Relaxed structures from a DFT study of the aqueous equilibrium [In(HSO4)(H2O)5]²⁺ ⇌ [In(SO4)(H2O)5]⁺ + H⁺; ligand, in any protonation state: sulfate

They can include metastable forms and fragments. Learned potentials proposed many of the starting structures.

A dissolved species (11 H, 1 In, 9 O and 1 S atoms, charge +2, singlet), relaxed in B3LYP-D4 in a continuum of water:
22
pbc="F F F"
In -0.658 -0.183 0.246
O 1.185 -1.152 -0.43
S 2.343 -0.588 -1.177
O 1.92 0.257 -2.279
O 2.945 0.383 -0.043
O 3.326 -1.587 -1.487
O -0.741 -1.536 1.964
O -0.6 1.11 -1.534
O -1.772 -1.714 -0.852
O 0.621 1.133 1.467
O -2.506 0.805 0.881
H 1.557 1.129 1.174
H -2.699 1.657 0.448
H -2.558 -1.389 -1.329
H -0.557 -1.124 2.827
H 0.248 0.988 -2.024
H -1.574 -2.031 2.067
H -0.676 2.062 -1.348
H -2.576 0.964 1.84
H 0.343 2.066 1.483
H 3.665 0.948 -0.386
H -1.237 -2.197 -1.508

A dissolved species (11 H, 1 In, 9 O and 1 S atoms, charge +2, singlet), relaxed in B3LYP-D4 in a continuum of water:
22
pbc="F F F"
In -0.658 -0.172 0.263
O 1.184 -1.158 -0.398
S 2.331 -0.621 -1.179
O 1.894 0.188 -2.303
O 2.95 0.388 -0.087
O 3.31 -1.63 -1.469
O -0.735 -1.485 2.012
O -0.612 1.072 -1.553
O -1.767 -1.735 -0.796
O 0.638 1.17 1.435
O -2.504 0.827 0.885
H 1.571 1.156 1.131
H -2.712 1.656 0.417
H -2.557 -1.43 -1.276
H -0.556 -1.054 2.867
H 0.229 0.93 -2.049
H -1.567 -1.98 2.122
H -0.676 2.03 -1.39
H -2.559 1.029 1.837
H 0.363 2.104 1.434
H 3.662 0.944 -0.461
H -1.23 -2.229 -1.443

A dissolved species (11 H, 1 In, 9 O and 1 S atoms, charge +2, singlet), relaxed in B3LYP-D4 in a continuum of water:
22
pbc="F F F"
In 0.55 0.073 -0.419
O -2.294 -1.775 0.875
S -2.634 -0.419 0.483
O -1.636 0.156 -0.46
O -3.982 -0.211 0.038
O -2.368 0.519 1.763
O 0.668 2.04 -1.378
O 0.449 -0.851 -2.401
O 2.732 -0.101 -0.384
O 0.421 -1.932 0.47
O 0.447 1.127 1.517
H -0.44 1.078 1.931
H -0.508 -2.141 0.73
H 1.28 2.103 -2.133
H -0.305 -0.565 -2.948
H 3.083 -0.809 0.186
H 3.212 0.711 -0.139
H 0.967 -2.052 1.267
H 1.08 0.807 2.184
H 0.89 2.777 -0.781
H 1.244 -0.742 -2.952
H -2.857 0.209 2.552

A dissolved species (13 H, 1 In, 10 O and 1 S atoms, charge +2, singlet), relaxed in B3LYP-D4 in a continuum of water:
25
pbc="F F F"
In -0.358 0.377 0.199
O 0.267 -3.094 -0.916
S 1.24 -2.615 0.041
O 0.738 -1.427 0.791
O 1.824 -3.579 0.931
O 2.407 -2.037 -0.902
O -1.554 -1.039 -1.106
O -2.427 0.225 1.122
O -1.305 2.075 -0.866
O -0.15 0.552 2.462
O 1.381 1.791 0.518
O 0.939 0.345 -1.711
H 3.207 -1.81 -0.387
H -1.061 -1.881 -1.243
H -1.743 -0.687 -1.992
H -3.15 0.152 0.475
H -2.684 0.936 1.735
H -0.72 2.838 -1.019
H -2.104 2.428 -0.435
H 0.768 0.508 2.781
H -0.523 1.365 2.844
H 1.246 2.481 1.19
H 1.674 2.247 -0.289
H 1.658 -0.317 -1.702
H 0.429 0.166 -2.519

A dissolved species (13 H, 1 In, 10 O and 1 S atoms, charge +2, singlet), relaxed in B3LYP-D4 in a continuum of water:
25
pbc="F F F"
In -0.356 0.378 0.196
O 0.284 -3.083 -0.932
S 1.25 -2.607 0.035
O 0.741 -1.423 0.787
O 1.827 -3.575 0.926
O 2.424 -2.025 -0.895
O -1.537 -1.033 -1.131
O -2.414 0.157 1.127
O -1.33 2.07 -0.849
O -0.145 0.568 2.461
O 1.364 1.815 0.514
O 0.955 0.363 -1.707
H 3.221 -1.802 -0.372
H -1.038 -1.872 -1.267
H -1.713 -0.676 -2.018
H -3.136 0.086 0.481
H -2.682 0.845 1.76
H -0.79 2.877 -0.908
H -2.185 2.341 -0.471
H 0.774 0.537 2.776
H -0.524 1.381 2.838
H 1.211 2.515 1.171
H 1.663 2.259 -0.298
H 1.678 -0.294 -1.698
H 0.459 0.195 -2.526

A dissolved species with 12 outer waters (35 H, 1 In, 21 O and 1 S atoms, charge +2, singlet), relaxed in B3LYP-D4 in a continuum of water:
58
pbc="F F F"
In -0.436 -0.574 -0.554
O -2.93 -3.208 -0.178
S -3.562 -2.012 -0.736
O -2.52 -1.008 -1.126
O -4.478 -2.252 -1.825
O -4.401 -1.349 0.396
O -0.537 1.086 -1.941
O 0.378 -1.711 -2.268
O 1.606 -0.265 0.221
O -0.451 -2.473 0.508
O -1.203 0.585 1.143
H -1.811 1.351 0.869
H -1.341 -2.898 0.475
H 0.204 1.024 -2.596
H 0.926 -2.489 -1.978
H 2.1 -1.104 0.451
H 2.197 0.298 -0.356
H -0.129 -2.423 1.449
H -0.46 0.991 1.666
H -0.531 2.025 -1.569
H 0.963 -1.119 -2.801
H -3.839 -1.222 1.293
O -0.728 5.406 -2.966
H -0.626 6.321 -2.661
H -0.063 5.307 -3.666
O 0.781 -2.332 2.867
H 0.835 -1.409 3.161
H 1.604 -2.488 2.35
O 3.024 1.463 -1.224
H 2.704 2.262 -0.733
H 3.987 1.45 -1.12
O 1.068 1.544 2.209
H 1.347 1.452 3.133
H 1.493 0.81 1.711
O 1.854 3.399 0.321
H 2.324 4.187 0.634
H 1.631 2.873 1.125
O 1.654 0.45 -3.364
H 2.289 0.858 -2.729
H 1.934 0.713 -4.253
O 1.804 -3.834 -1.347
H 2.45 -4.218 -1.962
H 1.19 -4.558 -1.142
O -2.675 2.585 0.377
H -1.965 3.093 -0.089
H -2.97 3.149 1.108
O -1.872 -3.206 3.503
H -2.033 -3.332 4.451
H -0.911 -3.043 3.427
O -0.541 3.522 -0.989
H 0.32 3.612 -0.513
H -0.566 4.222 -1.686
O 2.739 -2.563 0.914
H 3.703 -2.619 1.001
H 2.495 -3.13 0.144
O -3.062 -0.978 2.469
H -2.314 -0.427 2.145
H -2.652 -1.798 2.85

A dissolved species with 12 outer waters (37 H, 1 In, 22 O and 1 S atoms, charge +2, singlet), relaxed in B3LYP-D4 in a continuum of water:
61
pbc="F F F"
In -0.385 -0.755 -0.016
O 0.323 -3.546 -2.49
S 0.942 -3.707 -1.178
O 0.24 -2.879 -0.154
O 1.083 -5.068 -0.721
O 2.367 -3.069 -1.328
O -1.168 -1.195 -2.167
O -2.581 -1.126 0.145
O -0.911 1.31 -0.444
O -0.73 -1.637 2.059
O 1.237 0.149 1.349
O 1.491 -0.353 -1.346
H 2.943 -3.17 -0.438
H -0.84 -2.08 -2.436
H -0.758 -0.587 -2.824
H -3.087 -0.765 -0.63
H -3.009 -0.713 0.939
H -0.319 2.03 -0.075
H -1.846 1.583 -0.23
H 0.114 -1.998 2.405
H -1.024 -0.957 2.723
H 0.873 0.752 2.048
H 1.901 0.705 0.872
H 2.045 -1.155 -1.424
H 1.237 -0.111 -2.28
O 3.661 -3.315 0.795
H 4.501 -2.83 0.767
H 3.122 -2.891 1.52
O 0.59 0.101 -3.812
H 0.728 0.888 -4.36
H 0.924 -0.683 -4.321
O -3.429 2.038 0.124
H -3.633 2.969 0.294
H -3.649 1.539 0.949
O 0.163 5.756 -0.418
H -0.473 6.245 0.129
H -0.232 5.753 -1.305
O -3.736 0.274 2.162
H -4.553 -0.002 2.603
H -3.038 0.33 2.862
O -4.113 0.114 -1.736
H -3.985 0.951 -1.236
H -3.64 0.245 -2.572
O 0.313 2.123 2.979
H 0.947 2.471 3.624
H 0.377 2.708 2.182
O 1.359 -2.289 -4.81
H 1.09 -2.801 -4.019
H 2.318 -2.417 -4.878
O 0.625 3.237 0.543
H 0.471 4.146 0.185
H 1.519 2.953 0.256
O 2.856 1.758 -0.177
H 2.622 1.102 -0.867
H 3.823 1.767 -0.119
O 2.03 -2.152 2.595
H 2.373 -2.04 3.495
H 1.944 -1.242 2.225
O -1.553 0.311 3.738
H -0.927 1.052 3.546
H -1.535 0.173 4.697
